Relaxed structures: R-3m RbHoSe2(0001) on I-42m Cu2CdSnTe4(101)

8 cells of RbHoSe2(0001) on 3 of Cu2CdSnTe4(101), with [1-100] along [11-1]; the film is strained by +4.8% and +1.8% in the plane and −2.8% along its normal. The learned potential PET-MAD placed the film on the substrate, for up to three pairs of terminations. DFT then relaxed up to 6 Å on each side of the interface, with the rest of the substrate held and the rest of the film rigid, and the same atoms of each slab alone.

The interface (12 Cd, 24 Cu, 24 Ho, 24 Rb, 48 Se, 12 Sn and 48 Te atoms), relaxed in r2SCAN+rVV10:
192
Lattice="-3.1068 6.9127 0 -15.5341 -6.9127 0 0 0 60.48" pbc="T T F"
Te -16.591 0.391 7.338
Te -10.377 0.391 7.338
Te -4.164 0.392 7.338
Cu -12.146 -1.012 8.204
Cu -5.933 -1.012 8.204
Cu -2.826 5.901 8.204
Cd -14.93 -4.82 8.898
Cd -11.823 2.093 8.898
Cd -5.61 2.093 8.898
Te -14.12 -2.07 9.206
Te -7.907 -2.07 9.206
Te -4.8 4.843 9.206
Cu -15.758 -0.042 9.733
Cu -9.545 -0.042 9.733
Cu -3.331 -0.042 9.733
Te -14.024 1.739 10.639
Te -7.81 1.739 10.639
Te -1.597 1.739 10.639
Sn -12.402 -2.861 11.259
Sn -9.295 4.052 11.259
Sn -3.082 4.052 11.259
Te -17.108 -0.603 11.86
Te -10.894 -0.603 11.86
Te -4.681 -0.602 11.86
Cu -15.534 -5.62 12.642
Cu -12.427 1.293 12.642
Cu -6.214 1.293 12.642
Te -13.968 -3.736 13.419
Te -10.861 3.177 13.419
Te -4.648 3.177 13.419
Cd -15.534 -1.465 14.03
Cd -9.32 -1.465 14.03
Cd -6.214 5.447 14.03
Te -13.968 0.805 14.64
Te -7.754 0.805 14.64
Te -1.541 0.805 14.64
Cu -12.427 -4.223 15.417
Cu -9.32 2.689 15.417
Cu -3.107 2.689 15.417
Te -17.1 -2.328 16.217
Te -10.886 -2.328 16.217
Te -7.78 4.585 16.217
Sn -12.427 -0.069 16.805
Sn -6.214 -0.069 16.805
Sn -3.107 6.844 16.805
Te -13.993 -4.722 17.393
Te -10.886 2.19 17.393
Te -4.673 2.19 17.393
Cu -15.534 -2.827 18.193
Cu -9.32 -2.827 18.193
Cu -6.214 4.086 18.193
Te -13.968 -0.943 18.97
Te -7.754 -0.943 18.97
Te -4.648 5.97 18.97
Cd -15.534 1.327 19.58
Cd -9.32 1.327 19.58
Cd -3.107 1.327 19.58
Te -17.075 -3.315 20.191
Te -10.861 -3.315 20.191
Te -7.754 3.598 20.191
Cu -12.427 -1.431 20.968
Cu -6.214 -1.431 20.968
Cu -3.107 5.482 20.968
Te -17.1 0.465 21.767
Te -10.886 0.465 21.767
Te -4.673 0.465 21.767
Sn -15.534 -4.189 22.356
Sn -12.427 2.724 22.356
Sn -6.214 2.724 22.356
Te -13.993 -1.93 22.944
Te -7.78 -1.93 22.944
Te -4.673 4.983 22.944
Cu -9.167 0.089 23.576
Cu -15.527 -0.028 23.732
Cu -3.118 -0.021 23.763
Te -14.01 1.88 24.54
Te -7.827 1.994 24.532
Te -1.477 1.801 24.585
Cd -12.464 -2.749 25.18
Cd -2.998 4.193 25.187
Cd -6.43 -2.718 25.342
Te -10.904 -0.368 25.377
Te -4.761 -0.495 25.698
Te -16.704 -0.699 25.916
Cu -15.225 -5.708 26.396
Cu -12.384 1.382 26.544
Cu -6.275 1.412 26.515
Te -4.782 3.381 27.212
Te -13.713 -3.848 27.416
Te -8.206 -3.341 27.476
Sn -9.643 -0.871 27.78
Sn -3.214 -1.308 27.952
Te -1.655 0.959 28.012
Sn -14.983 -1.478 28.359
Te -7.933 1.147 28.456
Te -12.429 -0.078 28.738
Rb -10.715 -3.9 30.326
Rb -14.596 -5.878 30.448
Rb -6.395 -2.219 30.393
Rb -4.161 1.94 30.4
Se -13.114 -3.688 32.629
Se -9.172 -1.938 32.594
Se -12.722 0.672 32.639
Se -16.602 -1.092 32.694
Se -1.494 1.512 32.714
Se -8.791 2.399 32.704
Se -5.284 -0.188 32.759
Se -4.937 4.106 32.765
Ho -11.67 -1.628 34.041
Ho -15.568 -3.352 34.097
Ho -7.798 0.111 34.09
Ho -15.18 0.941 34.113
Ho -11.268 2.701 34.093
Ho -3.527 6.14 34.145
Ho -7.384 4.41 34.167
Ho -3.902 1.836 34.253
Se -14.519 -5.64 35.638
Se -10.64 -3.917 35.589
Se -6.781 -2.196 35.637
Se -14.107 -1.337 35.604
Se -10.271 0.377 35.593
Se -2.863 -0.473 35.7
Se -6.391 2.108 35.687
Se -2.459 3.867 35.681
Rb -13.107 -3.609 37.989
Rb -9.224 -1.88 37.989
Rb -16.603 -1.016 37.989
Rb -5.34 -0.152 37.989
Rb -12.719 0.712 37.989
Rb -1.457 1.576 37.989
Rb -8.836 2.44 37.989
Rb -4.952 4.168 37.989
Se -15.566 -3.325 40.33
Se -11.683 -1.597 40.33
Se -7.799 0.131 40.33
Se -15.178 0.995 40.33
Se -3.916 1.86 40.33
Se -11.294 2.724 40.33
Se -7.411 4.452 40.33
Se -3.527 6.18 40.33
Ho -14.531 -5.625 41.828
Ho -10.647 -3.896 41.828
Ho -6.764 -2.168 41.828
Ho -14.142 -1.304 41.828
Ho -2.88 -0.44 41.828
Ho -10.259 0.424 41.828
Ho -6.375 2.152 41.828
Ho -2.492 3.88 41.828
Se -13.109 -3.606 43.325
Se -9.225 -1.878 43.325
Se -16.604 -1.013 43.325
Se -5.342 -0.149 43.325
Se -12.72 0.715 43.325
Se -1.458 1.579 43.325
Se -8.837 2.443 43.325
Se -4.953 4.171 43.325
Rb -15.567 -3.321 45.666
Rb -11.684 -1.592 45.666
Rb -7.8 0.136 45.666
Rb -15.179 1 45.666
Rb -3.916 1.864 45.666
Rb -11.295 2.728 45.666
Rb -7.412 4.456 45.666
Rb -3.528 6.184 45.666
Se -14.531 -5.629 48.006
Se -10.647 -3.901 48.006
Se -6.764 -2.173 48.006
Se -14.142 -1.309 48.006
Se -2.88 -0.445 48.006
Se -10.259 0.419 48.006
Se -6.375 2.148 48.006
Se -2.492 3.876 48.006
Ho -13.119 -3.582 49.509
Ho -9.235 -1.854 49.509
Ho -5.352 -0.126 49.509
Ho -1.468 1.602 49.509
Ho -16.592 -1.041 49.557
Ho -12.708 0.687 49.557
Ho -8.825 2.415 49.557
Ho -4.941 4.143 49.557
Se -15.568 -3.309 51.033
Se -11.684 -1.581 51.033
Se -7.801 0.148 51.033
Se -3.917 1.876 51.033
Se -15.184 1.014 51.052
Se -11.3 2.742 51.052
Se -7.417 4.471 51.052
Se -3.533 6.199 51.052
Rb -14.558 -5.557 53.12
Rb -10.674 -3.829 53.12
Rb -6.791 -2.101 53.12
Rb -2.907 -0.372 53.12

The strained slab of R-3m RbHoSe2(0001) alone (24 Ho, 24 Rb and 48 Se atoms), relaxed in r2SCAN+rVV10:
96
Lattice="-3.1068 6.9127 0 -15.5341 -6.9127 0 0 0 35.84" pbc="T T F"
Rb -3.983 2.009 6.642
Rb -10.612 -3.99 6.745
Rb -14.617 -5.805 6.764
Rb -6.583 -2.23 6.764
Se -13.107 -3.68 8.738
Se -9.173 -1.93 8.738
Se -16.597 -1.086 8.782
Se -5.28 -0.146 8.79
Se -12.696 0.656 8.769
Se -1.505 1.534 8.79
Se -8.79 2.387 8.782
Se -4.935 4.127 8.824
Ho -15.569 -3.338 10.243
Ho -11.677 -1.609 10.221
Ho -7.785 0.125 10.243
Ho -15.15 0.927 10.276
Ho -11.26 2.658 10.276
Ho -7.377 4.411 10.275
Ho -3.517 6.13 10.277
Ho -3.911 1.851 10.399
Se -10.639 -3.914 11.74
Se -14.526 -5.641 11.751
Se -6.753 -2.183 11.751
Se -14.116 -1.351 11.753
Se -2.867 -0.467 11.801
Se -10.241 0.373 11.753
Se -6.384 2.123 11.805
Se -2.462 3.869 11.805
Rb -13.101 -3.609 14.143
Rb -9.218 -1.881 14.143
Rb -16.596 -1.017 14.143
Rb -5.334 -0.153 14.143
Rb -12.713 0.711 14.143
Rb -1.451 1.575 14.143
Rb -8.829 2.44 14.143
Rb -4.946 4.168 14.143
Se -15.56 -3.325 16.483
Se -11.676 -1.597 16.483
Se -7.793 0.131 16.483
Se -15.172 0.995 16.483
Se -3.909 1.859 16.483
Se -11.288 2.723 16.483
Se -7.404 4.451 16.483
Se -3.521 6.179 16.483
Ho -14.524 -5.625 17.981
Ho -10.641 -3.897 17.981
Ho -6.757 -2.169 17.981
Ho -14.136 -1.305 17.981
Ho -2.874 -0.441 17.981
Ho -10.252 0.423 17.981
Ho -6.369 2.152 17.981
Ho -2.485 3.88 17.981
Se -13.102 -3.606 19.479
Se -9.219 -1.878 19.479
Se -16.597 -1.014 19.479
Se -5.335 -0.15 19.479
Se -12.714 0.714 19.479
Se -1.452 1.578 19.479
Se -8.83 2.442 19.479
Se -4.947 4.171 19.479
Rb -15.561 -3.321 21.819
Rb -11.677 -1.593 21.819
Rb -7.794 0.135 21.819
Rb -15.172 0.999 21.819
Rb -3.91 1.863 21.819
Rb -11.289 2.728 21.819
Rb -7.405 4.456 21.819
Rb -3.522 6.184 21.819
Se -14.524 -5.63 24.16
Se -10.641 -3.901 24.16
Se -6.757 -2.173 24.16
Se -14.136 -1.309 24.16
Se -2.874 -0.445 24.16
Se -10.252 0.419 24.16
Se -6.369 2.147 24.16
Se -2.485 3.875 24.16
Ho -13.113 -3.583 25.662
Ho -9.229 -1.855 25.662
Ho -16.585 -1.042 25.71
Ho -5.346 -0.126 25.662
Ho -12.702 0.686 25.71
Ho -1.462 1.602 25.662
Ho -8.818 2.414 25.71
Ho -4.935 4.143 25.71
Se -15.562 -3.309 27.186
Se -11.678 -1.581 27.186
Se -7.795 0.147 27.186
Se -15.178 1.014 27.205
Se -3.911 1.875 27.186
Se -11.294 2.742 27.205
Se -7.411 4.47 27.205
Se -3.527 6.198 27.205
Rb -14.551 -5.558 29.273
Rb -10.668 -3.829 29.273
Rb -6.784 -2.101 29.273
Rb -2.901 -0.373 29.273

The interface (12 Cd, 24 Cu, 24 Ho, 24 Rb, 48 Se, 12 Sn and 48 Te atoms), relaxed in r2SCAN+rVV10:
192
Lattice="-3.1068 6.9127 0 -15.5341 -6.9127 0 0 0 60.48" pbc="T T F"
Te -14.167 1.602 7.502
Te -7.953 1.602 7.502
Te -1.739 1.602 7.502
Te -16.925 -0.625 8.327
Te -10.712 -0.625 8.327
Te -4.498 -0.625 8.327
Sn -12.024 -3.057 8.568
Sn -8.917 3.855 8.568
Sn -2.703 3.856 8.568
Cu -15.467 -5.799 9.324
Cu -12.36 1.114 9.324
Cu -6.146 1.114 9.324
Te -14.102 -3.772 10.232
Te -10.995 3.14 10.232
Te -4.781 3.14 10.232
Cd -15.598 -1.401 10.732
Cd -9.384 -1.401 10.732
Cd -3.17 -1.401 10.732
Te -13.925 0.783 11.371
Te -7.711 0.783 11.371
Te -1.497 0.783 11.371
Cu -12.417 -4.242 12.145
Cu -9.31 2.671 12.145
Cu -3.096 2.671 12.145
Te -17.1 -2.328 12.969
Te -10.886 -2.328 12.969
Te -7.78 4.585 12.969
Sn -12.427 -0.069 13.557
Sn -6.214 -0.069 13.557
Sn -3.107 6.844 13.557
Te -13.993 -4.722 14.146
Te -10.886 2.19 14.146
Te -4.673 2.19 14.146
Cu -15.534 -2.827 14.945
Cu -9.32 -2.827 14.945
Cu -6.214 4.086 14.945
Te -13.968 -0.943 15.722
Te -7.754 -0.943 15.722
Te -4.648 5.97 15.722
Cd -15.534 1.327 16.333
Cd -9.32 1.327 16.333
Cd -3.107 1.327 16.333
Te -17.075 -3.315 16.943
Te -10.861 -3.315 16.943
Te -7.754 3.598 16.943
Cu -12.427 -1.431 17.72
Cu -6.214 -1.431 17.72
Cu -3.107 5.482 17.72
Te -17.1 0.465 18.52
Te -10.886 0.465 18.52
Te -4.673 0.465 18.52
Sn -15.534 -4.189 19.108
Sn -12.427 2.724 19.108
Sn -6.214 2.724 19.108
Te -13.993 -1.93 19.696
Te -7.78 -1.93 19.696
Te -4.673 4.983 19.696
Cu -15.534 -0.034 20.496
Cu -9.32 -0.034 20.496
Cu -3.107 -0.034 20.496
Te -13.968 1.85 21.273
Te -7.754 1.85 21.273
Te -1.541 1.85 21.273
Cd -12.427 -2.793 21.883
Cd -9.32 4.12 21.883
Cd -3.107 4.12 21.883
Te -17.075 -0.522 22.494
Te -10.861 -0.522 22.494
Te -4.648 -0.522 22.494
Cu -15.534 -5.551 23.271
Cu -12.427 1.362 23.271
Cu -6.214 1.362 23.271
Te -13.951 -3.705 24.068
Te -10.836 3.204 24.085
Te -4.606 3.173 24.094
Sn -15.459 -1.402 24.636
Sn -9.256 -1.415 24.622
Sn -6.141 5.463 24.595
Te -7.802 0.916 25.322
Te -1.572 0.854 25.321
Te -13.975 0.956 25.291
Cu -12.62 -4.203 26.203
Cu -3.37 2.602 26.3
Cu -9.614 2.669 26.292
Te -17.077 -2.404 26.75
Te -11.005 -2.108 26.735
Te -7.844 4.655 26.693
Cd -5.483 0.529 26.892
Cd -14.903 -6.603 26.99
Cd -11.735 0.745 26.966
Cu -14.874 -3.513 27.207
Cu -5.666 3.533 27.173
Cu -9.087 -3.258 27.741
Te -13.41 -4.97 28.554
Te -4.306 2.203 28.716
Te -10.415 2.357 28.742
Rb -3.324 -1.198 30.204
Rb -12.363 -1.942 30.349
Rb -8.262 -0.319 30.275
Rb -16.446 -3.771 30.379
Se -9.842 -2.341 32.448
Se -13.777 -4.06 32.496
Se -17.26 -1.489 32.534
Se -5.891 -0.655 32.491
Se -13.359 0.244 32.517
Se -2.125 1.04 32.533
Se -9.432 1.938 32.477
Se -5.565 3.671 32.567
Ho -11.27 -4.395 33.917
Ho -7.366 -2.697 33.913
Ho -15.163 -6.136 33.951
Ho -14.791 -1.767 33.985
Ho -10.884 -0.054 33.96
Ho -6.981 1.638 33.954
Ho -3.129 3.377 33.991
Ho -3.496 -0.969 34.072
Se -8.409 -0.398 35.449
Se -11.92 2.236 35.446
Se -16.187 -3.836 35.48
Se -12.297 -2.101 35.46
Se -15.806 0.524 35.469
Se -4.543 1.341 35.51
Se -8.053 3.913 35.488
Se -4.133 5.675 35.515
Rb -13.721 -4.15 37.828
Rb -9.837 -2.422 37.828
Rb -17.216 -1.558 37.828
Rb -5.954 -0.694 37.828
Rb -13.333 0.17 37.828
Rb -2.07 1.034 37.828
Rb -9.449 1.899 37.828
Rb -5.566 3.627 37.828
Se -15.146 -6.162 40.169
Se -11.262 -4.434 40.169
Se -7.379 -2.705 40.169
Se -14.757 -1.841 40.169
Se -3.495 -0.977 40.169
Se -10.874 -0.113 40.169
Se -6.99 1.615 40.169
Se -3.107 3.343 40.169
Ho -16.181 -3.862 41.667
Ho -12.298 -2.134 41.667
Ho -8.414 -0.406 41.667
Ho -15.793 0.458 41.667
Ho -4.531 1.322 41.667
Ho -11.909 2.187 41.667
Ho -8.026 3.915 41.667
Ho -4.142 5.643 41.667
Se -13.72 -4.153 43.164
Se -9.836 -2.425 43.164
Se -17.215 -1.561 43.164
Se -5.953 -0.697 43.164
Se -13.331 0.168 43.164
Se -2.069 1.032 43.164
Se -9.448 1.896 43.164
Se -5.564 3.624 43.164
Rb -15.145 -6.166 45.505
Rb -11.261 -4.438 45.505
Rb -7.378 -2.71 45.505
Rb -14.757 -1.846 45.505
Rb -3.494 -0.982 45.505
Rb -10.873 -0.118 45.505
Rb -6.989 1.611 45.505
Rb -3.106 3.339 45.505
Se -16.181 -3.858 47.845
Se -12.298 -2.129 47.845
Se -8.414 -0.401 47.845
Se -15.793 0.463 47.845
Se -4.531 1.327 47.845
Se -11.909 2.191 47.845
Se -8.026 3.919 47.845
Se -4.143 5.647 47.845
Ho -13.709 -4.176 49.348
Ho -9.826 -2.448 49.348
Ho -5.942 -0.72 49.348
Ho -2.059 1.008 49.348
Ho -17.227 -1.533 49.396
Ho -13.344 0.196 49.396
Ho -9.46 1.924 49.396
Ho -5.577 3.652 49.396
Se -15.144 -6.178 50.871
Se -11.26 -4.45 50.871
Se -7.377 -2.722 50.871
Se -14.751 -1.86 50.891
Se -3.493 -0.994 50.871
Se -10.868 -0.132 50.891
Se -6.984 1.596 50.891
Se -3.101 3.324 50.891
Rb -16.154 -3.93 52.959
Rb -12.271 -2.202 52.959
Rb -8.387 -0.473 52.959
Rb -4.504 1.255 52.959
